Relaxed surfaces of PdZr15Pb16O48 (R3)

Miller indices refer to the conventional cell with roughly a = 11.7 Å, c = 29.0 Å. A slab's termination, or an adsorbate's site, needn't be the most stable one. Unless it was free, the lattice is the bulk crystal's, which may come from another functional.

A (01-12) slab (96 O, 32 Pb, 2 Pd and 30 Zr atoms), relaxed in r2SCAN with the first 76 atoms held:
160
Lattice="11.7208 0 0 0 11.7998 0 0 0 31.6388" pbc="T T F"
O 4.447 1.722 13.133
O 10.179 4.686 13.111
O 10.344 7.657 13.138
O 4.323 10.585 13.118
O 10.319 1.74 13.188
O 4.347 4.686 13.182
O 4.462 7.64 13.162
O 10.2 10.586 13.212
O 7.13 4.445 13.435
Zr 5.86 0.296 13.489
Zr 11.719 0.3 13.485
O 1.676 1.458 13.481
O 7.527 1.47 13.493
Zr 2.934 3.249 13.486
Zr 8.792 3.243 13.494
O 1.252 4.399 13.521
Zr 0 6.183 13.48
Zr 5.858 6.192 13.495
O 1.663 7.373 13.544
O 7.536 7.361 13.478
Zr 2.926 9.134 13.481
Zr 8.793 9.132 13.483
O 1.245 10.31 13.489
O 7.116 10.305 13.518
O 5.607 0.066 15.499
O 3.126 2.99 15.512
O 9.015 3.056 15.511
O 5.669 5.988 15.497
O 11.435 6.005 15.497
O 9.055 8.899 15.505
O 3.137 8.98 15.506
O 11.559 0.144 15.555
Pb 2.888 6.489 15.721
Pb 8.839 6.483 15.729
Pb 0 9.419 15.745
Pb 5.859 9.457 15.726
Pb 8.863 0.545 15.815
Pb 2.832 0.57 15.78
Pb 0.009 3.409 15.823
Pb 5.86 3.542 15.762
O 7.324 1.729 17.314
O 1.505 4.7 17.279
O 1.42 7.662 17.272
O 7.37 10.601 17.277
O 1.358 1.713 17.351
O 7.358 4.69 17.351
O 7.298 7.669 17.351
O 1.469 10.644 17.411
Pd 0 0.235 17.577
Zr 5.855 0.336 17.646
Zr 2.938 3.286 17.645
Zr 8.785 3.289 17.642
O 4.554 4.5 17.622
Zr 0.002 6.225 17.635
O 4.22 7.468 17.639
Zr 2.935 9.185 17.648
O 10.413 10.484 17.64
O 10.148 1.5 17.656
O 4.219 1.552 17.659
O 10.439 4.481 17.674
Zr 5.86 6.26 17.664
O 10.104 7.47 17.663
Zr 8.787 9.184 17.65
O 4.562 10.401 17.672
O 6.15 0.109 19.649
O 0.215 0.151 19.583
O 8.54 3.036 19.657
O 2.681 3.092 19.659
O 0.282 6.012 19.651
O 6.063 6.04 19.679
O 2.675 8.936 19.655
O 8.561 9.009 19.661
Pb 2.816 0.603 19.832
Pb 8.896 0.612 19.819
Pb 0.025 9.532 19.834
Pb 0 3.533 19.885
Pb 3.089 6.12 7.784
O 1.575 4.737 8.789
O 1.59 7.521 8.828
O 7.317 1.71 8.989
O 1.411 1.747 9.077
O 1.438 10.576 9.118
O 4.357 4.714 9.17
O 7.228 10.414 9.195
O 10.281 10.594 9.192
O 4.366 7.464 9.329
O 10.22 7.522 9.348
Zr 5.917 0.309 9.4
O 4.352 1.672 9.423
Zr 2.848 3.07 9.414
Zr 8.777 3.083 9.426
Zr 0.032 6.123 9.399
Pd 5.875 6.09 9.393
Zr 2.781 9.217 9.427
Zr 8.907 9.23 9.389
Zr 0.035 0.284 9.454
O 10.222 1.699 9.466
O 10.278 4.639 9.487
O 7.326 4.708 9.487
O 7.267 7.505 9.508
O 4.419 10.462 9.454
Pb 5.921 9.127 10.834
Pb 8.743 6.245 10.92
O 6.141 0.255 11.33
O 2.654 3.167 11.349
Pb 5.919 3.449 11.324
O 5.688 5.881 11.274
O 0.333 6.025 11.315
O 8.786 9.167 11.322
O 0.183 0.123 11.401
O 8.529 2.939 11.371
O 2.593 8.918 11.351
Pb 11.621 3.416 11.546
Pb 3.151 6.345 11.518
Pb 3.099 0.373 11.589
Pb 8.748 0.418 11.58
Pb 11.597 9.246 11.643
Pb 5.791 3.609 19.785
Pb 8.832 6.534 19.77
Pb 2.895 6.564 19.825
Pb 5.665 9.464 19.79
O 10.109 4.808 21.318
O 10.341 7.753 21.34
O 4.248 10.712 21.255
O 4.526 1.872 21.365
O 10.379 1.868 21.373
O 4.27 4.818 21.414
O 10.098 10.726 21.416
O 4.533 7.834 21.579
Zr 5.835 0.381 21.701
Zr 11.7 0.396 21.718
Zr 8.781 3.36 21.713
Zr 11.708 6.343 21.735
Zr 8.735 9.253 21.733
Zr 2.96 3.359 21.793
O 1.646 7.471 21.83
O 6.997 4.323 21.917
Zr 5.808 6.286 21.883
Zr 2.922 9.182 21.893
O 1.085 10.321 21.939
O 1.777 1.426 21.986
O 7.66 1.412 22.026
O 1.113 4.369 22.024
O 7.661 7.325 22.011
O 6.968 10.282 22.031
O 5.238 0.178 23.684
O 11.097 0.175 23.681
O 3.578 3.026 23.704
O 9.425 3.102 23.688
O 11.007 6.038 23.674
O 9.417 8.993 23.688
O 3.398 9.643 23.74
O 5.634 5.873 23.794
Pb 11.569 9.763 23.929
Pb 3.074 0.8 23.978
Pb 8.916 0.926 23.954
Pb 5.797 3.735 23.976
Pb 11.574 3.912 23.994
Pb 8.845 6.827 23.984
Pb 5.563 9.767 24.012

A (01-12) slab (96 O, 32 Pb, 2 Pd and 30 Zr atoms), relaxed in r2SCAN with the first 80 atoms held:
160
Lattice="11.7208 0 0 0 11.7998 0 0 0 29.722" pbc="T T F"
O 3.126 2.833 11.744
O 9.015 2.899 11.743
O 5.669 5.83 11.729
O 11.435 5.848 11.73
O 9.055 8.742 11.737
O 3.137 8.822 11.738
O 5.607 11.708 11.731
O 11.559 11.786 11.787
Pb 2.832 0.413 12.012
Pb 8.863 0.388 12.048
Pb 5.86 3.385 11.994
Pb 2.888 6.331 11.953
Pb 8.839 6.325 11.962
Pb 0 9.262 11.977
Pb 5.859 9.299 11.958
Pb 0.009 3.252 12.056
O 7.324 1.571 13.546
O 1.505 4.543 13.511
O 1.42 7.505 13.504
O 7.37 10.444 13.509
O 1.358 1.556 13.584
O 7.358 4.532 13.583
O 7.298 7.511 13.584
O 1.469 10.487 13.643
Pd 0 0.078 13.809
Zr 5.855 0.179 13.878
O 10.148 1.343 13.888
O 4.219 1.395 13.891
Zr 2.938 3.129 13.878
Zr 8.785 3.131 13.874
O 4.554 4.343 13.854
O 10.439 4.324 13.907
Zr 0.002 6.068 13.867
Zr 5.86 6.102 13.896
O 4.22 7.31 13.871
O 10.104 7.312 13.895
Zr 2.935 9.028 13.88
Zr 8.787 9.026 13.883
O 4.562 10.244 13.904
O 10.413 10.327 13.872
O 0.215 11.793 15.815
O 2.681 2.935 15.891
O 8.54 2.878 15.889
O 0.282 5.854 15.883
O 6.063 5.882 15.911
O 2.675 8.779 15.887
O 8.561 8.851 15.893
O 6.15 11.751 15.882
Pb 2.816 0.446 16.064
Pb 8.896 0.455 16.051
Pb 0 3.376 16.117
Pb 5.86 9.32 16.149
Pb 0.025 9.374 16.066
Pb 5.854 3.373 16.179
Pb 2.899 6.356 16.163
Pb 8.824 6.357 16.161
O 4.484 1.678 17.686
O 10.322 1.661 17.71
O 10.183 4.607 17.666
O 10.308 7.543 17.681
O 4.459 7.561 17.736
O 4.319 10.508 17.658
O 10.207 10.507 17.73
O 4.34 4.607 17.759
Zr 5.86 0.204 18.027
Zr 11.718 0.213 18.043
O 1.676 1.383 18.025
Zr 2.932 3.153 18.031
Zr 8.787 3.155 18.028
O 7.106 4.331 18.037
Zr 0 6.117 18.036
Zr 5.859 6.121 18.033
O 1.667 7.291 18.041
O 7.536 7.279 18.029
Zr 2.932 9.064 18.041
Zr 8.794 9.07 18.033
O 1.27 10.266 17.982
O 7.523 1.394 18.092
O 1.256 4.327 18.065
O 7.112 10.22 18.069
Pb 2.751 0.479 7.745
O 8.248 2.741 7.715
O 2.391 2.773 7.722
O 0.553 5.699 7.714
O 6.401 5.708 7.715
O 2.37 8.654 7.723
O 8.279 8.689 7.712
O 6.404 11.619 7.717
O 0.511 11.656 7.731
Pb 8.599 0.459 7.764
Pb 0.19 3.406 7.75
Pb 6.054 3.412 7.772
Pb 2.74 6.363 7.766
Pb 8.605 6.367 7.756
Pb 0.172 9.3 7.775
Pb 6.065 9.333 7.751
O 4.656 1.813 9.38
O 10.518 1.801 9.43
O 4.139 4.752 9.426
O 9.978 4.76 9.371
O 4.636 7.697 9.421
O 10.523 7.698 9.385
O 4.158 10.646 9.377
O 10.034 10.642 9.477
Zr 5.836 0.186 9.689
Zr 11.71 0.168 9.666
Zr 2.949 3.123 9.687
Zr 8.821 3.11 9.691
Zr 11.684 6.043 9.685
Zr 5.834 6.075 9.69
Zr 2.969 9.034 9.674
Zr 8.826 9.02 9.681
O 1.856 1.127 9.85
O 6.959 4.082 9.848
O 7.706 7.041 9.837
O 7.698 1.136 9.863
O 1.087 4.078 9.87
O 1.817 7.04 9.867
O 1.094 9.998 9.858
O 6.972 9.992 9.855
Pb 0.096 9.065 19.864
Pb 8.531 0.336 19.968
O 5.532 5.796 19.99
O 5.995 0.238 20.147
O 8.776 2.859 20.137
O 11.637 6.295 20.133
O 2.784 8.957 20.147
O 11.49 11.709 20.103
O 3.191 3.174 20.157
O 9.134 9.112 20.151
Pb 5.902 3.586 20.305
Pb 3.314 6.097 20.55
Pb 2.934 0.235 20.696
Pb 0.061 3.198 20.666
Pb 8.621 6.128 20.8
Pb 5.892 8.861 20.816
O 1.469 1.64 21.943
Zr 11.607 0.102 22.068
Zr 5.924 0.196 22.104
Zr 8.775 3.041 22.113
Zr 3.044 3.176 22.109
O 1.396 4.515 22.115
O 10.258 4.571 22.072
Zr 0.012 6.178 22.069
Zr 2.849 9.006 22.12
Zr 8.936 9.114 22.119
O 4.43 10.438 22.129
O 7.277 10.381 22.15
O 7.362 4.59 22.152
O 4.394 7.555 22.194
O 7.336 7.563 22.154
O 1.558 10.625 22.175
O 4.299 1.508 22.288
O 10.379 1.728 22.256
O 4.404 4.622 22.338
O 10.123 7.426 22.336
O 7.395 1.561 22.406
O 1.439 7.573 22.435
Pd 5.882 6.076 22.464
O 10.301 10.482 22.607
